Relaxed surfaces of KAgSn3 (I4mm)

Miller indices refer to the conventional cell with roughly a = 4.9 Å, c = 11.6 Å. A slab's termination, or an adsorbate's site, needn't be the most stable one. Unless it was free, the lattice is the bulk crystal's, which may come from another functional.

A (001) slab (3 Ag, 3 K and 9 Sn atoms), relaxed in r2SCAN+rVV10 with the first 7 atoms held:
15
Lattice="4.8163 0 0 0 4.8163 0 0 0 32.2975" pbc="T T F"
Ag 0 0 12.397
K 2.408 2.408 13.84
Sn 0 0 15.135
Sn 2.408 0 16.959
Sn 0 2.408 16.959
Ag 2.408 2.408 18.457
K 0 0 19.901
K 0 0 8.01
Sn 2.408 2.408 9.039
Sn 2.408 0 10.914
Sn 0 2.408 10.914
Sn 2.408 2.408 21.203
Sn 2.408 0 23.02
Sn 0 2.408 23.02
Ag 0 0 24.296

A (103) slab (5 Ag, 5 K and 15 Sn atoms), relaxed in r2SCAN+rVV10 with the first 9 atoms held:
25
Lattice="4.8163 0 0 -2.4082 9.4298 0 0 0 29.4892" pbc="T T F"
Ag 2.408 8.672 12.023
Sn 2.408 5.864 12.423
Sn 0 4.019 13.971
Sn 0 1.002 14.121
K 0 7.755 14.677
Ag 2.408 4.982 15.119
Sn 2.408 2.174 15.518
Sn 0 0.329 17.066
Sn 2.408 6.742 17.216
Sn -0.002 8.257 7.738
Sn 2.409 1.73 7.962
K 2.407 5.514 8.346
Ag 0 2.714 9.181
Sn 2.406 9.405 9.29
Sn 0 7.707 10.831
Sn 0 4.721 11.015
K 2.408 2 11.677
K 0.001 4.032 17.785
Ag 2.408 1.346 18.245
Sn 0 7.959 18.56
Sn 2.409 5.893 20.112
Sn 2.41 3.017 20.409
K 0.001 0.269 20.843
Ag 0 6.619 21.046
Sn 0.002 3.998 21.956

A (105) slab (6 Ag, 6 K and 18 Sn atoms), relaxed in r2SCAN+rVV10 with the first 13 atoms held:
30
Lattice="4.8163 0 0 -2.4082 13.48 0 0 0 28.3452" pbc="T T F"
Ag 0 2.051 11.904
K 2.408 4.851 12.111
Sn 0 7.584 12.184
Sn 0 10.556 12.731
Sn 2.408 8.405 13.813
Ag 2.408 11.229 14.069
K 2.408 0.549 14.276
Sn 0 3.282 14.349
Sn 0 6.253 14.896
Sn 2.408 4.102 15.979
Ag 2.408 6.927 16.235
K 0 9.727 16.441
Sn 2.408 12.46 16.515
Sn 2.408 2.684 7.671
K 0 0.034 7.873
Sn 2.408 5.455 8.475
Sn 0 3.439 9.454
Ag 0 6.144 9.875
K 2.408 9 9.867
Sn 0 11.779 9.968
Sn 2.408 1.3 10.558
Sn 2.408 12.71 11.629
Sn 0 1.874 17.047
Ag 2.408 2.403 18.146
Sn 0 13.147 18.269
K 0 5.354 18.585
Sn 2.408 8.105 18.705
Sn 2.408 10.963 19.204
Ag 0 11.301 20.389
Sn 0 8.569 20.463

A (217) slab (8 Ag, 8 K and 24 Sn atoms), relaxed in r2SCAN+rVV10 with the first 15 atoms held:
40
Lattice="9.7325 0 0 -1.1917 10.7035 0 0 0 26.0876" pbc="T T F"
Ag 2.841 0.316 11.378
Sn 0.121 1.097 11.56
K 3.74 8.002 11.829
Sn 8.661 4.215 12.235
Sn 5.738 4.973 12.163
Ag 0.458 6.553 12.728
Sn 7.47 7.333 12.91
K 2.548 3.535 13.178
Sn 4.546 0.506 13.512
Sn 6.278 10.452 13.584
Ag 8.999 2.086 14.077
Sn 6.278 2.866 14.259
K 0.165 9.771 14.528
Sn 5.086 5.984 14.934
Sn 2.163 6.743 14.862
K 0.09 0.034 7.728
Sn 0.606 7.512 7.856
Sn 3.389 6.795 8.263
Sn 2.285 9.803 8.768
K 7.117 6.16 9.006
Ag 4.911 9.006 9.119
Sn 9.161 3.174 9.378
Sn 2.288 2.442 9.512
Ag 3.816 4.76 10.233
Sn 1.154 5.516 10.173
K 5.959 1.736 10.365
Sn 0.191 8.588 10.786
Sn 7.034 9.451 10.755
Ag 6.695 8.301 15.471
Sn 3.95 8.99 15.584
K 8.63 5.282 15.952
Sn 3.758 1.389 16.274
Sn 0.957 2.277 16.253
Ag 4.977 3.793 16.534
Sn 2.477 4.704 17.179
K 7.41 0.712 17.314
Sn 8.572 8.597 17.433
Sn 1.452 7.423 17.786
Ag 2.61 9.87 17.837
Sn 1.351 0.274 18.411

A (217) slab (8 Ag, 8 K and 24 Sn atoms), relaxed in r2SCAN+rVV10 with the first 16 atoms held:
40
Lattice="9.7325 0 0 -1.1917 10.7035 0 0 0 26.0223" pbc="T T F"
Ag 5.423 3.855 11.044
Sn 2.703 4.635 11.226
K 7.514 0.837 11.495
Sn 8.32 8.512 11.829
Sn 1.511 7.754 11.901
Ag 3.04 10.091 12.394
Sn 1.511 0.168 12.576
K 5.131 7.073 12.844
Sn 7.128 4.045 13.178
Sn 0.319 3.286 13.25
Ag 1.848 5.624 13.743
Sn 8.86 6.405 13.925
K 3.939 2.606 14.194
Sn 4.745 10.281 14.528
Sn 7.668 9.523 14.6
Ag 0.656 1.157 15.093
Sn 4.293 0.411 7.519
Sn 5.886 10.338 7.982
Sn 5.972 2.677 8.422
K -0.078 9.703 8.593
Ag 8.609 1.851 8.825
Sn 2.025 6.673 8.997
Sn 4.844 5.938 9.17
Sn 3.696 9.067 9.822
Ag 6.362 8.275 9.927
K 8.555 5.268 9.982
Sn 3.951 1.422 10.439
Sn 1.077 2.296 10.391
Sn 7.664 1.874 15.206
K 1.494 8.838 15.521
Sn 3.53 5.806 15.924
Sn 6.322 4.903 15.969
Ag 7.502 7.329 16.196
K 0.254 4.33 16.872
Sn 4.977 8.233 16.85
Sn 2.463 1.412 17.167
Sn 5.071 0.231 17.479
Ag 6.301 2.644 17.485
Sn 3.865 3.777 18.091
K 7.585 10.595 18.143

A (116) slab (6 Ag, 6 K and 18 Sn atoms), relaxed in r2SCAN+rVV10 with the first 12 atoms held:
30
Lattice="6.8113 0 0 0 11.8792 0 0 0 25.3674" pbc="T T F"
Ag 3.406 5.42 10.638
Sn 0 9.746 11.255
K 0 6.156 11.879
Sn 1.703 0.262 11.955
Sn 5.108 0.262 11.955
Ag 0 2.491 12.375
Sn 3.406 6.816 12.992
K 3.406 3.227 13.617
Sn 1.703 9.212 13.693
Sn 5.108 9.212 13.693
Ag 3.406 11.441 14.112
Sn 0 3.887 14.73
Sn 0 3.622 7.5
Sn 1.801 5.847 8.31
Sn 5.01 5.847 8.31
K 0 0.162 8.366
Ag 0 7.806 9.263
Sn 3.406 0.96 9.397
K 3.406 9.028 9.995
Sn 1.617 3.262 10.143
Sn 5.195 3.262 10.143
K 0 0.239 15.315
Sn 1.782 6.096 15.545
Sn 5.029 6.096 15.545
Ag 0 8.168 15.581
Sn 3.406 0.988 16.476
K 3.406 9.146 17.039
Sn 1.477 2.986 17.348
Sn 5.334 2.986 17.348
Ag 3.406 4.909 17.421

A (105) slab (12 Ag, 12 K and 36 Sn atoms), relaxed in r2SCAN+rVV10 with the first 24 atoms held:
60
Lattice="9.6326 0 0 -2.4082 13.48 0 0 0 28.5521" pbc="T T F"
K 2.408 4.851 12.111
K 7.224 4.851 12.111
Sn 0 7.584 12.184
Sn 4.816 7.584 12.184
Sn 0 10.556 12.731
Sn 4.816 10.556 12.731
Sn 2.408 8.405 13.813
Sn 7.224 8.405 13.813
Ag 2.408 11.229 14.069
Ag 7.224 11.229 14.069
K 2.408 0.549 14.276
K 7.224 0.549 14.276
Sn 0 3.282 14.349
Sn 4.816 3.282 14.349
Sn 0 6.253 14.896
Sn 4.816 6.253 14.896
Sn 2.408 4.102 15.979
Sn 7.224 4.102 15.979
Ag 2.408 6.927 16.235
Ag 7.224 6.927 16.235
K 0 9.727 16.441
K 4.816 9.727 16.441
Sn 2.408 12.46 16.515
Sn 7.224 12.46 16.515
Sn 2.461 2.56 7.692
Sn 7.182 2.563 7.689
K 7.228 13.424 7.762
Sn 2.408 5.361 8.503
Sn 7.229 5.363 8.503
Sn 0.003 3.385 9.443
Sn 4.821 3.362 9.468
K 2.411 8.981 9.781
K 7.224 8.974 9.84
Ag 0.001 6.098 9.901
Ag 4.818 6.083 9.899
Sn 0.018 11.764 9.942
Sn 4.804 11.766 9.942
Sn 2.419 1.252 10.546
Sn 7.216 1.253 10.543
Sn 2.41 12.672 11.595
Sn 7.227 12.673 11.618
Ag 0.001 2.002 11.917
Ag 4.818 1.993 11.937
Sn 0.003 1.882 17.007
Sn 4.82 1.893 17.037
Ag 2.4 2.363 18.144
Ag 7.239 2.367 18.146
Sn 0.049 13.093 18.249
Sn 4.77 13.095 18.248
K 0.011 5.364 18.506
K 4.803 5.329 18.558
Sn 7.218 8.015 18.738
Sn 2.406 8.067 18.718
Sn 7.227 10.837 19.168
Sn 2.412 10.903 19.209
Ag -0.011 11.2 20.343
Ag 4.833 11.206 20.343
Sn -0.001 8.467 20.524
Sn 4.809 8.472 20.525
K 0.003 0.672 20.615
